Relaxed structures from a DFT study of one Zr atom on free-standing graphene with a divacancy whose 4 rim atoms each carry one H

They can include metastable forms and reference structures, such as a clean host or a free molecule. Learned potentials proposed many of the starting structures, and made any amorphous part.

A slab (C70H4Zr, net moment 2 μB), relaxed in r2SCAN+rVV10:
75
Lattice="14.7285 0 0 -7.3642 12.7552 0 0 0 14" pbc="T T F"
H -6.616 11.5 5.335
H 5.952 12.682 5.282
H -0.31 1.13 6.182
C 5.449 12.339 6.185
C 7.967 10.962 6.274
C 6.716 10.238 6.504
C 5.475 10.923 6.455
C 11.624 0.349 6.574
C 11.664 1.761 6.763
C 6.731 8.837 6.81
C 4.261 10.249 6.766
C -5.544 10.283 6.783
C 3.044 10.973 6.808
C 3.053 12.406 6.762
C 9.19 0.36 6.903
C 9.198 1.773 6.923
C 10.434 2.476 6.895
C 12.904 2.466 6.94
C 7.958 8.144 6.887
C 4.276 8.851 6.943
C 9.19 8.88 6.912
C 6.734 0.358 7.046
C -0.549 1.764 7.049
C 7.968 2.483 7.024
C 10.431 3.892 7.005
C 9.199 4.607 7.039
C 9.198 6.022 7.043
C 7.967 6.736 7.002
C 5.511 8.145 6.951
C -4.312 8.16 7.038
C -3.086 8.866 7.049
C -3.091 10.284 7.033
C 1.826 10.277 6.96
C -4.327 11.003 6.993
C 0.595 10.988 6.998
C 0.598 12.406 6.981
C 6.744 1.776 7.087
C -1.843 3.872 7.103
C 7.971 3.899 7.056
C 6.745 4.608 7.112
C 11.655 4.598 7.07
C -3.079 6.021 7.104
C 6.742 6.025 7.065
C -1.853 6.736 7.14
C 5.516 6.733 7.078
C 10.422 6.737 7.066
C -1.855 8.152 7.102
C 0.6 8.156 7.137
C 3.053 8.153 7.076
C -0.628 8.863 7.099
C 1.827 8.861 7.063
C -0.629 10.28 7.056
C -1.862 10.992 7.058
C -1.86 12.405 7.07
C 4.267 0.354 7.182
C 5.515 2.483 7.201
C 5.52 3.905 7.196
C -0.615 4.61 7.228
C 4.298 4.621 7.246
C -0.624 6.024 7.208
C 4.291 6.034 7.183
C 0.604 6.741 7.219
C 3.062 6.744 7.19
C -4.314 12.405 7.202
C 4.295 1.783 7.289
C 0.651 2.518 7.338
C 0.622 3.93 7.335
C 3.073 3.921 7.329
C 1.847 4.633 7.342
C 1.837 6.044 7.266
C 3.076 2.505 7.374
C 1.852 1.82 7.455
C 1.81 0.354 7.605
Zr 7.073 12.324 7.807
H 1.662 0.096 8.718

A slab (C70H4Zr), relaxed in r2SCAN+rVV10:
75
Lattice="14.7285 0 0 -7.3642 12.7552 0 0 0 14" pbc="T T F"
H -6.72 11.9 5.265
H 13.691 0.144 5.393
C 7.984 10.876 5.598
C 6.75 10.233 5.679
C 5.49 10.966 5.7
C 5.439 12.358 5.676
C 6.741 8.835 5.916
C 4.282 10.258 5.925
C 11.667 0.336 6.036
C 5.513 8.132 6.014
C 7.972 8.139 6.026
C 4.286 8.842 6.013
C -5.54 10.267 5.967
C 3.064 10.975 6.044
C 5.519 6.724 6.127
C 7.975 6.721 6.131
C 3.063 8.142 6.125
C 9.196 8.85 6.075
C 1.833 10.268 6.135
C 3.069 12.391 6.111
C 9.208 0.348 6.211
C 9.214 1.765 6.229
C 6.754 4.601 6.234
C 4.294 6.022 6.207
C 6.75 6.014 6.159
C 9.201 6.017 6.21
C 3.067 6.731 6.205
C 10.429 6.733 6.227
C -4.302 8.147 6.186
C -1.852 8.154 6.245
C 0.607 8.151 6.228
C -3.079 8.862 6.198
C -0.619 8.86 6.238
C 1.833 8.854 6.156
C -3.084 10.288 6.219
C -0.618 10.273 6.242
C -4.313 11.003 6.22
C 0.611 10.978 6.21
C 0.617 12.399 6.235
C 6.756 0.352 6.287
C 6.759 1.767 6.305
C 11.685 1.768 6.29
C 7.987 2.473 6.261
C 10.45 2.474 6.263
C 5.525 3.894 6.296
C 7.981 3.894 6.251
C 10.435 3.892 6.301
C 4.301 4.606 6.293
C 9.204 4.601 6.256
C 11.654 4.608 6.339
C -3.074 6.028 6.29
C 1.837 6.029 6.292
C -1.85 6.738 6.303
C 0.609 6.734 6.294
C -1.848 10.983 6.275
C -1.839 12.397 6.318
C 4.305 0.343 6.442
C 5.528 2.479 6.358
C 3.077 3.904 6.378
C 1.841 4.619 6.38
C -0.618 6.029 6.365
C 4.304 1.775 6.458
C 3.086 2.498 6.479
C -1.857 3.904 6.478
C 0.619 3.927 6.498
C -0.616 4.619 6.483
C -4.283 12.392 6.517
C 1.849 1.793 6.598
C 0.627 2.503 6.626
C 12.867 2.494 6.589
H -6.379 12.591 6.839
C 1.913 0.389 6.889
H 14.083 0.789 7.026
C -0.623 1.881 7
Zr 0.801 1.392 8.735

A slab (C70H4Zr, net moment 1 μB), relaxed in r2SCAN+rVV10:
75
Lattice="14.7285 0 0 -7.3642 12.7552 0 0 0 14" pbc="T T F"
H 13.44 0.146 5.381
H -6.598 11.719 5.384
C 7.998 10.94 6.136
C 5.472 12.398 6.137
C 6.734 10.239 6.247
C 5.498 10.952 6.249
C 6.738 8.832 6.517
C 4.279 10.252 6.523
C 11.649 0.35 6.584
C 5.517 8.135 6.629
C 7.97 8.133 6.609
C 4.285 8.846 6.632
C -5.522 10.265 6.578
C 3.057 10.97 6.621
C 5.518 6.719 6.745
C 7.973 6.725 6.721
C 3.059 8.139 6.749
C 9.204 8.855 6.666
C 1.837 10.268 6.733
C 3.065 12.399 6.678
C 9.2 0.347 6.803
C 9.203 1.762 6.821
C 11.673 1.757 6.833
C 10.434 2.468 6.838
C 7.974 3.888 6.846
C 6.745 4.597 6.843
C 9.201 4.597 6.836
C 4.292 6.016 6.833
C 6.744 6.013 6.764
C 9.202 6.013 6.793
C 3.063 6.726 6.834
C 10.428 6.722 6.814
C -4.301 8.142 6.788
C -1.847 8.14 6.849
C 0.608 8.14 6.844
C 1.834 8.847 6.771
C -3.076 8.852 6.812
C -0.621 8.85 6.847
C -3.081 10.271 6.837
C -0.621 10.267 6.845
C -4.317 10.988 6.833
C 0.605 10.976 6.807
C 0.606 12.393 6.831
C 6.74 0.346 6.88
C 6.745 1.762 6.901
C 7.972 2.471 6.857
C 5.518 3.892 6.915
C 10.432 3.885 6.864
C 4.295 4.604 6.922
C 11.659 4.59 6.886
C -3.071 6.011 6.864
C 1.838 6.022 6.92
C -1.847 6.723 6.888
C 0.611 6.726 6.911
C -1.853 10.977 6.872
C -1.856 12.392 6.898
C 4.273 0.34 7.014
C 5.513 2.47 6.966
C -1.843 3.872 7.005
C 3.067 3.899 7.026
C 1.841 4.606 7.024
C -0.619 6.01 6.957
C 4.292 1.769 7.067
C 3.067 2.488 7.138
C 12.885 2.46 7.077
C 0.62 3.901 7.133
C -0.615 4.603 7.057
C -4.314 12.389 7.081
C 1.846 1.802 7.333
C 0.636 2.501 7.331
C 1.824 0.341 7.511
C -0.618 1.752 7.508
Zr 7.076 12.261 7.705
H 1.643 0.092 8.619
H -0.744 1.472 8.617

A slab (C70H4Zr, net moment 2 μB), relaxed in r2SCAN+rVV10:
75
Lattice="14.7285 0 0 -7.3642 12.7552 0 0 0 14" pbc="T T F"
H 1.53 0.315 5.913
H -0.494 1.483 5.914
H 7.859 11.275 5.907
H 5.834 12.445 5.909
C 1.885 0.443 6.94
C -0.56 1.855 6.941
C 7.923 10.898 6.932
C 5.475 12.311 6.933
C 11.635 0.342 7.255
C 11.661 1.77 7.309
C 12.886 2.506 7.257
C -5.523 10.248 7.254
C -4.299 10.985 7.309
C -4.273 12.413 7.257
C 1.87 1.838 7.379
C 0.655 2.539 7.379
C 6.708 10.217 7.374
C 5.492 10.918 7.374
C 4.287 0.349 7.535
C 10.436 2.478 7.532
C -1.842 3.887 7.534
C 9.205 8.868 7.534
C -3.074 10.278 7.533
C 3.076 12.407 7.535
C 9.207 0.358 7.645
C 9.21 1.772 7.633
C 10.434 3.893 7.632
C 11.658 4.602 7.644
C -4.295 8.153 7.645
C -3.072 8.863 7.633
C -1.847 10.984 7.633
C -1.845 12.398 7.645
C 6.748 0.353 7.716
C 4.299 1.781 7.664
C 6.754 1.772 7.749
C 3.084 2.504 7.685
C 7.978 2.48 7.734
C 0.625 3.923 7.685
C -0.608 4.615 7.663
C 9.206 4.605 7.734
C -3.069 6.021 7.714
C 9.207 6.02 7.749
C -1.844 6.736 7.748
C 10.432 6.735 7.715
C 7.971 8.141 7.664
C -1.843 8.15 7.734
C 6.738 8.833 7.685
C -0.616 10.276 7.735
C 4.28 10.253 7.686
C 3.063 10.975 7.665
C 0.615 12.403 7.716
C 5.521 2.479 7.782
C 7.979 3.897 7.779
C -0.615 6.022 7.782
C 7.978 6.735 7.783
C -0.616 8.859 7.78
C 1.842 10.277 7.785
C 0.609 10.985 7.751
C 3.074 3.906 7.864
C 5.525 3.897 7.88
C 1.844 4.616 7.864
C 4.301 4.608 7.938
C 6.753 4.605 7.868
C 1.839 6.03 7.938
C 6.752 6.022 7.881
C 0.611 6.734 7.88
C 5.524 6.727 7.94
C 3.062 8.148 7.94
C 5.519 8.141 7.866
C 0.61 8.152 7.869
C 1.838 8.859 7.882
C 4.289 8.851 7.866
C 4.296 6.023 7.984
C 3.067 6.733 7.984
Zr 7.361 12.75 8.093

A slab (C70H4Zr, net moment 2 μB), relaxed in r2SCAN+rVV10:
75
Lattice="14.7285 0 0 -7.3642 12.7552 0 0 0 14" pbc="T T F"
H 0.583 0.811 4.987
H 5.656 12.636 5.914
Zr 0.291 0.348 6.785
C 5.512 12.361 7.002
C 6.749 10.211 7.229
C 5.505 10.905 7.171
C 7.964 10.947 7.253
C 6.746 8.803 7.411
C 4.301 10.23 7.381
C 11.675 0.332 7.462
C 5.521 8.103 7.5
C 7.978 8.114 7.528
C 4.297 8.814 7.5
C 3.071 10.956 7.481
C 5.527 6.693 7.627
C 7.984 6.697 7.619
C 3.072 8.12 7.614
C 1.845 8.834 7.629
C 9.195 8.841 7.592
C -5.563 10.274 7.563
C 1.849 10.255 7.593
C 3.084 12.377 7.553
C 9.22 0.328 7.694
C 9.22 1.743 7.728
C 11.685 1.724 7.721
C 10.45 2.448 7.743
C 6.759 4.576 7.745
C 9.216 4.574 7.73
C -3.064 6.005 7.729
C 4.302 5.995 7.723
C 6.756 5.988 7.658
C 9.211 5.994 7.682
C -1.84 6.717 7.742
C 3.075 6.71 7.711
C 10.434 6.715 7.689
C -4.304 8.133 7.673
C -1.845 8.138 7.714
C 0.619 8.134 7.701
C -3.074 8.846 7.701
C -0.612 8.842 7.711
C -0.613 10.256 7.728
C 0.619 10.963 7.685
C 0.625 12.378 7.725
C 6.76 0.332 7.801
C 6.762 1.744 7.82
C 7.99 2.452 7.767
C 5.533 3.873 7.828
C 7.989 3.867 7.75
C 10.444 3.864 7.755
C 4.308 4.585 7.835
C 11.67 4.586 7.758
C -0.608 6.012 7.808
C 1.848 6.013 7.802
C 0.621 6.719 7.773
C -3.083 10.266 7.76
C -4.315 10.979 7.798
C -1.844 10.965 7.79
C -1.835 12.38 7.842
C 5.532 2.455 7.889
C 12.901 2.463 7.95
C -1.834 3.885 7.861
C -0.603 4.6 7.918
C 1.855 4.604 7.938
C 4.307 0.33 7.975
C 4.31 1.754 8.009
C 0.634 3.911 8.042
C 3.083 3.888 7.959
C 3.087 2.483 8.091
C -4.286 12.372 8.059
C -0.617 1.844 8.338
C 1.874 1.789 8.338
C 0.637 2.514 8.307
C 1.899 0.359 8.414
H 14.018 0.866 8.817
H -6.204 12.576 9.013
